Relaxed structures from a DFT study of an N vacancy near the interface of h-BN on monolayer MoS2

They can include metastable forms and reference structures, such as a clean host or a free molecule. Learned potentials proposed many of the starting structures, and made any amorphous part.

A reaction's end (B126H2Mo26N125S52, charge +1), relaxed in r2SCAN+rVV10:
331
Lattice="11.4384 0 0 0 19.8119 0 0 0 16.3476" pbc="T T T"
S 2.115 0.231 1.502
S 10.464 0.991 1.508
S 7.39 1.747 1.518
S 4.313 2.51 1.521
S 1.234 3.271 1.521
S 9.591 4.03 1.523
S 6.511 4.792 1.525
S 3.432 5.553 1.525
S 0.356 6.314 1.525
S 8.714 7.076 1.525
S 5.632 7.836 1.524
S 2.555 8.595 1.522
S 10.915 9.357 1.521
S 7.834 10.118 1.521
S 4.755 10.875 1.517
S 1.674 11.633 1.51
S 10.029 12.398 1.51
S 6.954 13.161 1.512
S 3.879 13.918 1.499
S 0.79 14.687 1.495
S 9.144 15.45 1.498
S 6.081 16.217 1.501
S 2.998 16.984 1.494
S 11.344 17.75 1.491
S 8.263 18.514 1.502
S 5.198 19.277 1.506
Mo 4.319 15.703 3.047
Mo 1.23 16.474 3.043
Mo 9.58 17.234 3.045
Mo 0.351 19.53 3.049
Mo 8.71 0.471 3.068
Mo 5.633 1.235 3.073
Mo 2.553 1.998 3.073
Mo 10.911 2.759 3.075
Mo 7.832 3.52 3.079
Mo 4.752 4.283 3.081
Mo 1.674 5.044 3.081
Mo 10.034 5.806 3.081
Mo 6.953 6.569 3.082
Mo 3.873 7.33 3.081
Mo 0.796 8.092 3.08
Mo 9.155 8.854 3.079
Mo 6.074 9.614 3.078
Mo 2.994 10.374 3.074
Mo 11.354 11.138 3.071
Mo 8.273 11.898 3.071
Mo 5.194 12.657 3.067
Mo 2.116 13.418 3.053
Mo 10.467 14.184 3.053
Mo 7.392 14.945 3.062
Mo 6.51 17.997 3.061
Mo 3.435 18.767 3.051
S 2.11 0.213 4.617
S 10.473 0.973 4.622
S 7.392 1.736 4.63
S 4.311 2.501 4.632
S 1.234 3.262 4.632
S 9.594 4.024 4.635
S 6.511 4.789 4.637
S 3.432 5.552 4.637
S 0.357 6.315 4.637
S 8.715 7.078 4.637
S 5.632 7.84 4.637
S 2.555 8.602 4.635
S 10.917 9.366 4.633
S 7.835 10.127 4.633
S 4.753 10.886 4.63
S 1.676 11.65 4.623
S 10.034 12.413 4.622
S 6.953 13.171 4.623
S 3.872 13.932 4.614
S 0.79 14.685 4.595
S 9.152 15.458 4.612
S 6.071 16.215 4.614
S 3.009 16.98 4.585
S 11.331 17.755 4.579
S 8.27 18.499 4.616
S 5.19 19.265 4.619
H 1.589 16.497 6.245
H 0.892 16.708 6.45
B 2.337 7.314 7.946
N 3.7 7.787 7.942
N 1.248 8.259 7.948
B 3.973 9.205 7.944
N 2.883 10.154 7.944
B 4.783 0.231 8.019
N 8.601 0.229 8.005
B 2.321 0.691 8.033
N 6.144 0.7 7.99
N 3.682 1.158 7.999
B 11.326 1.168 8.031
N 1.242 1.633 8.006
B 8.871 1.651 8.011
B 6.419 2.12 7.996
N 10.237 2.106 8.017
B 3.963 2.584 7.977
N 7.783 2.589 8.015
B 1.517 3.061 7.981
N 5.327 3.057 7.99
N 2.877 3.529 7.963
B 10.507 3.533 8.022
N 0.429 4.002 7.996
B 8.055 4.009 8.042
B 5.603 4.478 8.006
N 6.965 4.949 8.047
B 3.153 4.951 7.962
B 0.702 5.424 7.988
N 4.515 5.422 7.981
N 2.064 5.895 7.957
B 9.69 5.895 8.047
B 7.239 6.368 8.044
N 11.051 6.368 8.016
B 4.789 6.841 7.978
N 6.151 7.313 8.012
B 11.324 7.785 7.988
B 8.873 8.256 8.021
B 6.424 8.729 7.989
N 10.235 8.732 7.997
N 7.785 9.204 7.999
B 1.521 9.676 7.951
N 5.336 9.678 7.956
B 10.508 10.147 7.977
N 0.432 10.624 7.97
B 8.058 10.619 7.973
B 5.609 11.094 7.966
N 9.421 11.097 7.973
B 3.155 11.568 7.995
N 6.972 11.571 7.964
B 0.706 12.035 8.023
N 4.517 12.041 7.994
B 9.693 12.508 7.997
B 7.245 12.984 7.985
N 11.056 12.987 8.045
B 4.789 13.45 8.045
N 8.614 13.467 7.995
N 6.151 13.927 8.023
B 8.882 14.878 8.039
N 7.791 15.811 8.038
B 8.062 17.215 8.048
N 6.974 18.156 8.027
B 7.234 19.573 8.005
N 9.418 4.475 8.052
N 8.601 6.839 8.057
N 2.063 12.52 8.055
B 2.339 13.926 8.14
N 3.695 14.398 8.128
B 11.328 14.385 8.125
B 6.42 15.335 8.053
N 10.272 15.371 8.107
N 5.325 16.277 8.108
B 5.607 17.686 8.073
N 9.452 17.689 8.086
N 4.51 18.625 8.08
N 2.033 19.057 8.116
B 9.679 19.11 8.06
N 11.055 19.535 8.082
N 1.233 14.888 8.209
B 3.966 15.802 8.168
B 1.521 16.275 8.178
N 2.857 16.757 8.234
B 10.523 16.765 8.157
B 3.161 18.157 8.152
B 0.686 18.61 8.158
N 4.788 0.241 11.295
B 8.6 0.243 11.299
N 2.337 0.713 11.292
B 6.149 0.715 11.293
B 3.699 1.186 11.291
N 11.324 1.184 11.289
B 1.247 1.658 11.289
N 8.873 1.656 11.284
N 6.421 2.128 11.277
B 10.234 2.13 11.285
N 3.97 2.599 11.274
B 7.783 2.601 11.277
N 1.519 3.07 11.273
B 5.332 3.073 11.272
B 2.881 3.544 11.271
N 10.507 3.542 11.27
B 0.429 4.015 11.269
N 8.055 4.014 11.264
N 5.604 4.486 11.26
B 9.417 4.487 11.265
N 3.153 4.957 11.259
B 6.966 4.958 11.26
N 0.702 5.429 11.258
B 4.514 5.43 11.258
B 2.063 5.901 11.258
N 9.689 5.901 11.256
N 7.238 6.373 11.253
B 11.051 6.373 11.257
N 4.787 6.844 11.252
B 8.6 6.844 11.255
N 2.336 7.316 11.254
B 6.149 7.316 11.254
B 3.697 7.787 11.255
N 11.323 7.788 11.255
B 1.246 8.259 11.258
N 8.872 8.26 11.253
N 6.421 8.731 11.253
B 10.234 8.73 11.258
N 3.97 9.203 11.258
B 7.783 9.202 11.257
N 1.519 9.675 11.263
B 5.332 9.674 11.261
B 2.881 10.145 11.268
N 10.507 10.146 11.264
B 0.43 10.616 11.273
N 8.055 10.618 11.263
N 5.604 11.09 11.268
B 9.417 11.088 11.272
N 3.154 11.561 11.278
B 6.966 11.56 11.273
N 0.702 12.033 11.284
B 4.515 12.032 11.282
B 2.064 12.503 11.292
N 9.69 12.505 11.283
N 7.239 12.977 11.283
B 11.051 12.974 11.295
N 4.788 13.448 11.291
B 8.6 13.447 11.292
N 2.337 13.92 11.301
B 6.15 13.919 11.296
B 3.699 14.391 11.307
N 11.324 14.392 11.301
B 1.248 14.861 11.311
N 8.873 14.864 11.298
N 6.422 15.336 11.302
B 10.234 15.333 11.309
N 3.971 15.807 11.309
B 7.783 15.807 11.308
N 1.52 16.279 11.305
B 5.334 16.279 11.313
B 2.883 16.751 11.316
N 10.507 16.751 11.299
B 0.431 17.222 11.313
N 8.056 17.223 11.306
N 5.605 17.695 11.308
B 9.416 17.695 11.31
N 3.154 18.166 11.308
B 6.966 18.167 11.309
N 0.703 18.638 11.297
B 4.517 18.639 11.31
B 2.066 19.111 11.309
N 9.69 19.11 11.299
N 7.239 19.581 11.297
B 11.051 19.584 11.304
N 8.599 6.846 14.447
B 6.421 2.131 14.549
N 10.233 2.131 14.547
N 7.783 2.602 14.526
N 5.332 3.073 14.54
B 10.505 3.546 14.515
N 0.428 4.017 14.531
B 8.055 4.017 14.482
B 5.605 4.489 14.51
N 9.416 4.489 14.468
N 6.966 4.959 14.465
B 0.7 5.432 14.527
N 4.515 5.431 14.528
B 9.688 5.904 14.464
B 7.238 6.374 14.461
N 11.049 6.375 14.494
B 4.787 6.846 14.528
N 6.149 7.317 14.491
B 11.321 7.789 14.523
B 8.871 8.26 14.486
B 6.421 8.732 14.517
N 10.232 8.733 14.513
N 7.782 9.204 14.508
B 10.505 10.147 14.547
B 8.054 10.618 14.545
B 0.702 12.035 14.547
N 4.514 12.036 14.547
N 2.063 12.508 14.528
N 11.051 12.979 14.542
B 4.785 13.451 14.521
B 2.336 13.922 14.49
N 6.147 13.923 14.54
N 3.697 14.394 14.477
B 11.324 14.393 14.519
N 1.246 14.865 14.473
B 6.419 15.337 14.541
N 10.234 15.337 14.539
B 3.968 15.809 14.478
B 1.518 16.28 14.475
N 5.33 16.281 14.509
N 2.879 16.752 14.46
B 10.506 16.752 14.543
N 0.429 17.223 14.503
B 5.602 17.695 14.541
B 3.151 18.166 14.503
B 0.701 18.638 14.532
N 4.512 18.638 14.53
N 2.062 19.11 14.522
B 4.785 0.242 14.56
N 8.599 0.243 14.594
B 2.335 0.714 14.556
N 6.147 0.715 14.576
N 3.696 1.185 14.565
B 11.322 1.187 14.565
N 1.245 1.657 14.566
B 8.871 1.659 14.558
B 3.97 2.602 14.563
B 1.518 3.074 14.56
N 2.88 3.545 14.566
B 3.153 4.96 14.553
N 2.062 5.903 14.554
B 2.335 7.318 14.564
N 3.698 7.789 14.565
N 1.245 8.261 14.565
B 3.97 9.204 14.57
B 1.518 9.676 14.574
N 5.332 9.676 14.555
N 2.88 10.149 14.583
N 0.428 10.62 14.566
B 5.603 11.091 14.558
N 9.416 11.091 14.556
B 3.152 11.564 14.554
N 6.965 11.563 14.561
B 9.689 12.506 14.562
B 7.237 12.978 14.563
N 8.599 13.45 14.57
B 8.872 14.865 14.565
N 7.781 15.809 14.568
B 8.054 17.224 14.582
N 9.416 17.695 14.582
N 6.964 18.167 14.582
B 9.688 19.111 14.586
B 7.237 19.583 14.588
N 11.05 19.582 14.568

A reaction's end (B126H2Mo26N125S52, charge +1), relaxed in r2SCAN+rVV10:
331
Lattice="11.4384 0 0 0 19.8119 0 0 0 16.3476" pbc="T T T"
S 1.956 0.332 1.512
S 10.315 1.088 1.522
S 7.239 1.85 1.524
S 4.158 2.613 1.524
S 1.079 3.372 1.526
S 9.438 4.132 1.528
S 6.356 4.896 1.527
S 3.279 5.657 1.527
S 0.202 6.417 1.527
S 8.558 7.18 1.526
S 5.477 7.94 1.524
S 2.401 8.7 1.522
S 10.759 9.462 1.52
S 7.678 10.223 1.519
S 4.599 10.981 1.516
S 1.518 11.742 1.509
S 9.874 12.505 1.508
S 6.799 13.269 1.511
S 3.721 14.029 1.5
S 0.633 14.797 1.496
S 8.993 15.563 1.506
S 5.926 16.326 1.504
S 2.839 17.091 1.495
S 11.191 17.855 1.507
S 8.119 18.616 1.515
S 5.045 19.38 1.51
Mo 4.16 15.814 3.05
Mo 8.557 0.575 3.078
Mo 5.479 1.339 3.075
Mo 2.399 2.101 3.078
Mo 10.758 2.861 3.083
Mo 7.677 3.625 3.083
Mo 4.598 4.388 3.083
Mo 1.52 5.149 3.084
Mo 9.879 5.911 3.084
Mo 6.798 6.674 3.083
Mo 3.719 7.435 3.082
Mo 0.642 8.197 3.08
Mo 8.999 8.959 3.078
Mo 5.918 9.719 3.077
Mo 2.839 10.48 3.073
Mo 11.198 11.243 3.069
Mo 8.117 12.004 3.069
Mo 5.037 12.764 3.066
Mo 1.957 13.527 3.054
Mo 10.312 14.29 3.055
Mo 7.237 15.052 3.064
Mo 1.076 16.579 3.051
Mo 9.435 17.339 3.065
Mo 6.359 18.102 3.067
Mo 3.28 18.868 3.056
Mo 0.199 19.627 3.069
S 1.962 0.316 4.625
S 10.319 1.077 4.633
S 7.236 1.843 4.635
S 4.158 2.606 4.634
S 1.082 3.367 4.637
S 9.438 4.131 4.639
S 6.356 4.896 4.639
S 3.28 5.658 4.639
S 0.203 6.421 4.638
S 8.559 7.185 4.638
S 5.477 7.946 4.637
S 2.401 8.709 4.635
S 10.761 9.473 4.632
S 7.679 10.232 4.631
S 4.597 10.992 4.628
S 1.519 11.758 4.622
S 9.878 12.517 4.62
S 6.796 13.274 4.622
S 3.714 14.04 4.612
S 0.632 14.797 4.598
S 8.998 15.557 4.619
S 5.914 16.32 4.617
S 2.843 17.087 4.592
S 11.196 17.845 4.616
S 8.117 18.604 4.627
S 5.037 19.369 4.622
H 1.015 16.73 6.743
B 1.729 16.11 7.474
N 3.767 7.739 7.938
B 4.05 9.152 7.946
N 1.363 14.791 7.863
N 2.975 16.666 7.888
B 4.822 0.182 7.993
N 8.629 0.211 7.996
B 2.366 0.649 8.004
N 6.18 0.663 7.984
N 3.724 1.113 7.974
B 11.359 1.171 8.02
N 1.287 1.598 8.001
B 8.908 1.63 8.009
B 6.46 2.083 7.99
N 10.273 2.094 8.016
B 4.009 2.542 7.965
N 7.822 2.559 8.015
B 1.568 3.026 7.99
N 5.371 3.017 7.978
N 2.928 3.489 7.965
B 10.555 3.512 8.036
N 0.481 3.967 8.021
B 8.104 3.976 8.043
B 5.655 4.437 7.991
B 3.209 4.91 7.965
N 7.017 4.912 8.034
B 0.76 5.386 8.015
N 4.571 5.379 7.966
N 2.123 5.853 7.976
B 7.3 6.328 8.029
N 11.112 6.328 8.044
B 4.854 6.796 7.961
B 2.403 7.269 7.96
N 6.216 7.27 7.986
B 11.392 7.743 8.01
N 1.316 8.213 7.972
B 8.944 8.216 8.02
B 6.498 8.684 7.973
N 10.306 8.689 8.009
N 7.86 9.162 7.987
B 1.597 9.626 7.966
N 5.413 9.628 7.95
N 2.961 10.095 7.96
B 10.586 10.102 7.98
N 0.509 10.575 7.971
B 8.14 10.575 7.972
B 5.694 11.041 7.976
N 9.502 11.055 7.972
B 3.244 11.502 8.008
N 7.057 11.524 7.972
B 0.791 11.984 7.989
N 4.605 11.98 8.014
N 2.155 12.445 8.038
B 9.782 12.467 7.978
B 7.334 12.937 7.996
N 11.144 12.947 7.981
B 4.885 13.387 8.048
N 8.703 13.427 7.984
B 2.444 13.844 8.018
N 6.243 13.873 8.044
B 0.003 14.348 7.951
B 8.965 14.836 8.017
N 10.366 15.341 8.048
B 4.068 15.732 8.044
N 7.869 15.77 8.036
B 8.086 17.184 8.027
B 5.652 17.639 8.031
B 3.207 18.075 7.98
N 7.009 18.124 8.003
N 4.551 18.575 8.017
B 7.267 19.542 7.991
N 9.468 4.446 8.067
B 9.749 5.861 8.063
N 8.662 6.801 8.056
N 3.797 14.326 8.06
B 6.505 15.282 8.06
N 5.414 16.224 8.085
N 9.457 17.679 8.068
N 2.074 18.999 8.059
B 9.7 19.101 8.052
N 11.069 19.552 8.071
B 10.471 16.736 8.167
B 0.71 18.688 8.174
H 0.227 17.406 8.52
N 2.397 13.877 11.239
B 3.759 14.347 11.249
N 11.384 14.349 11.249
B 1.308 14.819 11.245
N 4.031 15.764 11.243
N 1.579 16.236 11.238
B 2.943 16.707 11.247
N 3.214 18.123 11.25
N 4.848 0.198 11.266
B 8.659 0.2 11.289
N 2.397 0.669 11.267
B 6.209 0.671 11.276
B 3.759 1.143 11.271
N 11.384 1.141 11.28
B 1.308 1.615 11.278
N 8.932 1.613 11.279
N 6.481 2.084 11.27
B 10.293 2.087 11.283
N 4.03 2.556 11.266
B 7.842 2.558 11.275
N 1.579 3.027 11.27
B 5.392 3.029 11.268
B 2.941 3.501 11.269
N 10.566 3.499 11.271
B 0.49 3.972 11.271
N 8.115 3.971 11.267
N 5.664 4.442 11.263
B 9.477 4.444 11.269
N 3.213 4.914 11.262
B 7.026 4.915 11.265
N 0.762 5.386 11.264
B 4.575 5.387 11.263
B 2.124 5.858 11.264
N 9.749 5.857 11.262
N 7.298 6.329 11.26
B 11.111 6.33 11.264
N 4.847 6.801 11.26
B 8.66 6.801 11.262
N 2.396 7.272 11.261
B 6.209 7.273 11.262
B 3.758 7.744 11.262
N 11.384 7.744 11.261
B 1.307 8.216 11.263
N 8.933 8.216 11.26
N 6.481 8.688 11.261
B 10.294 8.687 11.262
N 4.03 9.159 11.262
B 7.843 9.159 11.263
N 1.58 9.631 11.261
B 5.392 9.63 11.263
B 2.941 10.102 11.262
N 10.567 10.103 11.261
B 0.49 10.573 11.262
N 8.116 10.575 11.263
N 5.665 11.046 11.263
B 9.477 11.044 11.264
N 3.214 11.518 11.258
B 7.026 11.516 11.267
N 0.762 11.99 11.255
B 4.576 11.988 11.262
B 2.125 12.46 11.253
N 9.75 12.461 11.262
N 7.299 12.933 11.267
B 11.112 12.931 11.259
N 4.848 13.405 11.256
B 8.66 13.402 11.271
B 6.21 13.875 11.268
N 8.933 14.82 11.27
N 6.482 15.292 11.269
B 10.294 15.288 11.269
B 7.843 15.763 11.281
B 5.393 16.235 11.264
N 10.567 16.708 11.258
B 0.492 17.177 11.268
N 8.116 17.18 11.282
N 5.665 17.651 11.267
B 9.475 17.652 11.288
B 7.026 18.124 11.284
N 0.762 18.594 11.256
B 4.577 18.595 11.266
B 2.128 19.067 11.267
N 9.75 19.066 11.284
N 7.299 19.538 11.28
B 11.11 19.541 11.287
N 3.755 14.351 14.439
B 4.027 15.765 14.442
N 2.937 16.709 14.442
B 4.844 0.198 14.545
B 8.929 1.616 14.545
B 6.479 2.087 14.546
N 10.291 2.087 14.531
N 7.841 2.559 14.52
B 1.575 3.031 14.544
N 5.39 3.03 14.549
B 10.563 3.503 14.496
N 0.486 3.974 14.506
B 8.113 3.974 14.485
B 5.663 4.445 14.531
N 9.474 4.445 14.458
N 7.024 4.916 14.487
B 0.758 5.389 14.507
N 2.12 5.86 14.543
B 9.746 5.86 14.458
B 7.296 6.331 14.488
N 11.107 6.332 14.474
N 8.657 6.803 14.46
N 6.207 7.274 14.528
B 11.38 7.746 14.509
N 1.303 8.218 14.55
B 8.929 8.217 14.496
B 6.479 8.689 14.543
N 10.29 8.689 14.508
N 7.84 9.161 14.527
B 10.563 10.104 14.541
B 8.112 10.576 14.548
B 3.211 11.521 14.534
B 0.76 11.992 14.534
N 4.572 11.993 14.521
N 2.122 12.465 14.505
B 7.294 12.936 14.537
N 11.109 12.936 14.536
B 4.844 13.408 14.483
B 2.394 13.879 14.467
N 6.205 13.88 14.495
B 11.382 14.35 14.516
N 1.304 14.822 14.466
B 8.929 14.822 14.547
B 6.477 15.294 14.498
N 10.292 15.294 14.539
N 7.839 15.766 14.536
B 1.577 16.236 14.472
N 5.388 16.237 14.463
B 10.564 16.708 14.548
N 0.487 17.18 14.514
B 5.66 17.652 14.505
B 3.21 18.123 14.489
N 7.021 18.124 14.55
B 0.759 18.595 14.539
N 4.571 18.595 14.504
N 2.121 19.067 14.521
N 8.657 0.2 14.579
B 2.393 0.671 14.55
N 6.206 0.671 14.559
N 3.755 1.142 14.558
B 11.38 1.144 14.556
N 1.303 1.615 14.554
B 4.027 2.558 14.563
N 2.938 3.502 14.56
B 3.21 4.917 14.556
N 4.573 5.388 14.552
B 4.845 6.803 14.556
B 2.393 7.275 14.561
N 3.755 7.746 14.581
B 4.027 9.162 14.578
B 1.576 9.633 14.561
N 5.39 9.633 14.57
N 2.938 10.106 14.572
N 0.487 10.577 14.552
B 5.661 11.049 14.55
N 9.474 11.048 14.553
N 7.023 11.521 14.55
B 9.747 12.463 14.554
N 8.657 13.408 14.551
B 8.111 17.18 14.558
N 9.474 17.652 14.577
B 9.746 19.068 14.581
B 7.295 19.539 14.567
N 11.109 19.539 14.57

A reaction's end (B126H2Mo26N125S52, charge +1), relaxed in r2SCAN+rVV10:
331
Lattice="11.4384 0 0 0 19.8119 0 0 0 16.3476" pbc="T T T"
S 10.3 0.378 1.508
S 7.228 1.14 1.512
S 4.16 1.908 1.499
S 1.058 2.674 1.501
S 9.424 3.423 1.516
S 6.352 4.186 1.515
S 3.269 4.951 1.512
S 0.185 5.71 1.515
S 8.547 6.466 1.518
S 5.466 7.229 1.517
S 2.386 7.992 1.518
S 10.748 8.752 1.519
S 7.666 9.512 1.517
S 4.583 10.271 1.515
S 1.507 11.035 1.516
S 9.868 11.796 1.514
S 6.784 12.553 1.509
S 3.703 13.308 1.502
S 0.627 14.08 1.508
S 8.979 14.831 1.493
S 5.91 15.606 1.496
S 2.823 16.368 1.496
S 11.178 17.134 1.494
S 8.09 17.908 1.494
S 5.024 18.663 1.502
S 1.942 19.426 1.496
Mo 2.39 1.405 3.04
Mo 4.151 15.092 3.043
Mo 9.401 16.62 3.031
Mo 5.466 0.628 3.062
Mo 10.745 2.152 3.067
Mo 7.667 2.913 3.072
Mo 4.59 3.678 3.066
Mo 1.507 4.44 3.066
Mo 9.867 5.197 3.074
Mo 6.787 5.96 3.074
Mo 3.707 6.723 3.072
Mo 0.628 7.483 3.074
Mo 8.987 8.244 3.075
Mo 5.906 9.007 3.073
Mo 2.827 9.769 3.074
Mo 11.188 10.531 3.074
Mo 8.106 11.292 3.07
Mo 5.024 12.05 3.066
Mo 1.946 12.815 3.068
Mo 10.305 13.578 3.063
Mo 7.223 14.335 3.057
Mo 1.062 15.861 3.056
Mo 6.34 17.388 3.055
Mo 3.266 18.152 3.053
Mo 0.18 18.916 3.057
Mo 8.543 19.676 3.063
S 10.304 0.369 4.622
S 7.225 1.131 4.623
S 4.144 1.9 4.614
S 1.073 2.66 4.615
S 9.428 3.416 4.628
S 6.346 4.181 4.627
S 3.268 4.944 4.623
S 0.19 5.703 4.628
S 8.547 6.465 4.631
S 5.465 7.229 4.629
S 2.388 7.991 4.629
S 10.748 8.753 4.631
S 7.665 9.517 4.629
S 4.585 10.278 4.628
S 1.509 11.042 4.629
S 9.867 11.806 4.626
S 6.784 12.565 4.621
S 3.709 13.327 4.617
S 0.625 14.09 4.622
S 8.978 14.852 4.609
S 5.903 15.606 4.609
S 2.848 16.351 4.591
S 11.13 17.119 4.573
S 8.099 17.889 4.609
S 5.023 18.657 4.615
S 1.956 19.459 4.585
H 1.71 17.844 6.233
H 1.067 17.469 6.285
N 7.848 2.779 7.949
N 2.127 6.089 7.944
N 2.942 10.349 7.948
N 8.667 0.419 8.01
N 6.209 0.892 8.023
B 8.937 1.841 7.977
B 6.483 2.312 7.978
N 10.304 2.295 7.983
B 4.028 2.779 8.008
N 5.391 3.25 7.972
B 1.582 3.254 7.996
N 2.941 3.722 7.98
B 10.572 3.723 7.966
N 0.494 4.195 7.965
B 8.119 4.201 7.957
B 5.666 4.671 7.959
N 9.483 4.667 7.963
B 3.216 5.145 7.951
N 7.029 5.143 7.967
B 0.765 5.618 7.96
N 4.578 5.616 7.951
B 9.754 6.089 7.994
B 7.302 6.562 8.002
N 11.115 6.562 7.987
B 4.851 7.036 7.967
N 8.665 7.034 8.028
B 2.399 7.509 7.95
N 6.213 7.508 8.005
N 3.762 7.983 7.953
B 11.386 7.981 8
N 1.309 8.455 7.97
B 8.936 8.451 8.048
B 6.485 8.924 8.022
N 10.297 8.927 8.041
B 4.034 9.4 7.962
B 1.581 9.871 7.968
N 5.396 9.872 7.993
B 10.568 10.341 8.028
N 0.492 10.819 7.992
B 8.118 10.812 8.042
B 5.668 11.286 7.989
N 9.48 11.29 8.041
B 3.214 11.763 7.959
N 7.031 11.762 8.015
B 0.764 12.23 7.995
N 4.576 12.235 7.966
N 2.121 12.719 7.978
B 9.75 12.7 8.026
B 7.303 13.175 8.006
N 11.114 13.183 8.022
B 4.848 13.645 7.998
N 8.67 13.657 8.018
B 2.398 14.128 8.041
N 6.21 14.12 8.001
N 3.752 14.596 8.047
B 8.936 15.067 8.042
B 6.477 15.529 8.034
N 7.849 16.004 8.036
B 7.299 19.766 8.028
B 4.848 0.427 8.091
B 2.389 0.89 8.132
N 3.749 1.356 8.085
B 11.394 1.359 8.053
N 1.308 1.827 8.062
N 7.847 9.398 8.057
B 11.383 14.581 8.074
N 1.291 15.099 8.107
N 10.324 15.559 8.096
B 4.022 15.999 8.132
N 5.383 16.473 8.092
B 8.125 17.407 8.06
B 5.67 17.881 8.103
N 9.517 17.879 8.106
N 7.037 18.349 8.057
B 9.746 19.3 8.08
N 11.124 19.723 8.12
B 1.575 16.478 8.224
B 10.582 16.948 8.162
B 3.227 18.356 8.242
B 0.76 18.812 8.229
N 4.575 18.821 8.157
N 2.105 19.262 8.24
N 2.911 16.952 8.252
N 7.288 6.566 11.248
N 4.837 7.037 11.247
N 2.386 7.509 11.249
B 6.199 7.509 11.249
N 8.922 8.452 11.249
N 6.471 8.924 11.248
N 4.838 0.434 11.303
B 8.65 0.436 11.3
N 2.387 0.906 11.301
B 6.2 0.908 11.297
B 3.75 1.379 11.299
N 11.374 1.377 11.291
N 8.923 1.849 11.283
B 1.298 1.851 11.294
N 6.472 2.321 11.278
B 10.284 2.323 11.284
N 4.021 2.792 11.277
B 7.833 2.794 11.276
N 1.569 3.264 11.273
B 5.382 3.266 11.273
B 2.931 3.737 11.271
N 10.557 3.735 11.267
B 0.48 4.208 11.267
N 8.105 4.207 11.261
N 5.654 4.679 11.257
B 9.467 4.68 11.261
N 3.203 5.15 11.256
B 7.016 5.152 11.256
N 0.752 5.622 11.254
B 4.565 5.623 11.254
B 2.114 6.094 11.254
N 9.739 6.094 11.252
B 11.101 6.566 11.253
B 8.65 7.037 11.251
B 3.748 7.98 11.25
N 11.374 7.98 11.25
B 1.297 8.451 11.253
B 10.284 8.923 11.254
N 4.02 9.396 11.252
B 7.833 9.395 11.253
N 1.569 9.867 11.258
B 5.382 9.867 11.255
B 2.931 10.338 11.262
N 10.557 10.339 11.259
B 0.48 10.809 11.268
N 8.105 10.811 11.259
N 5.654 11.283 11.263
B 9.467 11.281 11.268
N 3.204 11.755 11.273
B 7.016 11.753 11.27
N 0.753 12.226 11.279
B 4.566 12.225 11.278
B 2.115 12.695 11.288
N 9.74 12.698 11.279
N 7.289 13.17 11.281
B 11.101 13.167 11.291
N 4.838 13.642 11.291
B 8.65 13.639 11.291
N 2.387 14.113 11.3
B 6.2 14.112 11.297
B 3.75 14.583 11.31
N 11.374 14.585 11.299
B 1.298 15.054 11.313
N 8.924 15.057 11.3
N 6.473 15.529 11.306
B 10.284 15.526 11.31
N 4.022 16 11.318
B 7.834 16 11.311
N 1.57 16.472 11.307
B 5.384 16.472 11.321
B 2.934 16.944 11.326
N 10.557 16.944 11.302
B 0.48 17.415 11.318
N 8.107 17.416 11.309
N 5.656 17.887 11.316
B 9.466 17.888 11.313
N 3.204 18.359 11.319
B 7.017 18.36 11.314
N 0.753 18.83 11.302
B 4.568 18.832 11.322
B 2.116 19.305 11.319
N 9.74 19.302 11.301
N 7.289 19.774 11.3
B 11.101 19.777 11.307
B 8.917 8.454 14.45
N 7.828 9.397 14.439
B 4.831 0.435 14.504
B 2.381 0.906 14.483
N 6.192 0.907 14.546
N 3.742 1.378 14.491
B 11.369 1.378 14.537
N 1.292 1.849 14.51
B 4.014 2.793 14.53
B 1.564 3.265 14.538
N 2.925 3.736 14.541
B 5.65 4.681 14.55
N 7.011 5.153 14.538
B 0.746 5.625 14.544
N 4.56 5.624 14.547
B 9.734 6.097 14.51
B 7.284 6.568 14.495
N 11.096 6.569 14.513
B 4.833 7.04 14.527
N 8.645 7.04 14.469
B 2.381 7.511 14.547
N 6.195 7.511 14.486
N 3.744 7.982 14.54
B 11.368 7.984 14.5
N 1.291 8.455 14.531
B 6.467 8.925 14.473
N 10.278 8.926 14.46
B 4.016 9.397 14.54
B 1.563 9.869 14.546
N 5.378 9.868 14.506
B 10.55 10.34 14.489
N 0.473 10.813 14.534
B 8.1 10.811 14.469
B 5.65 11.283 14.526
N 9.461 11.284 14.481
N 7.011 11.755 14.502
B 9.733 12.698 14.53
B 7.283 13.169 14.541
N 8.644 13.642 14.546
B 4.015 16.002 14.532
B 1.565 16.474 14.517
N 5.376 16.474 14.536
N 2.926 16.946 14.489
B 10.552 16.945 14.549
N 0.475 17.417 14.504
B 5.648 17.889 14.523
B 3.198 18.361 14.471
B 0.748 18.832 14.493
N 4.559 18.832 14.48
N 2.108 19.303 14.456
N 11.097 19.774 14.524
N 8.645 0.434 14.582
B 8.917 1.851 14.586
B 6.465 2.322 14.566
N 10.28 2.321 14.574
N 7.827 2.794 14.589
N 5.376 3.265 14.553
B 10.551 3.738 14.563
N 0.475 4.209 14.553
B 8.1 4.21 14.562
N 9.462 4.682 14.552
B 3.198 5.152 14.554
N 2.108 6.096 14.554
N 2.926 10.34 14.567
B 3.198 11.755 14.58
B 0.746 12.227 14.564
N 4.561 12.227 14.57
N 2.108 12.7 14.591
N 11.095 13.171 14.559
B 4.832 13.642 14.572
B 2.381 14.115 14.576
N 6.194 14.114 14.565
N 3.743 14.587 14.568
B 11.368 14.586 14.565
N 1.292 15.059 14.556
B 8.917 15.057 14.57
B 6.465 15.53 14.564
N 10.279 15.53 14.565
N 7.827 16.002 14.575
B 8.1 17.417 14.57
N 9.463 17.888 14.562
N 7.01 18.361 14.551
B 9.735 19.304 14.56
B 7.282 19.776 14.563
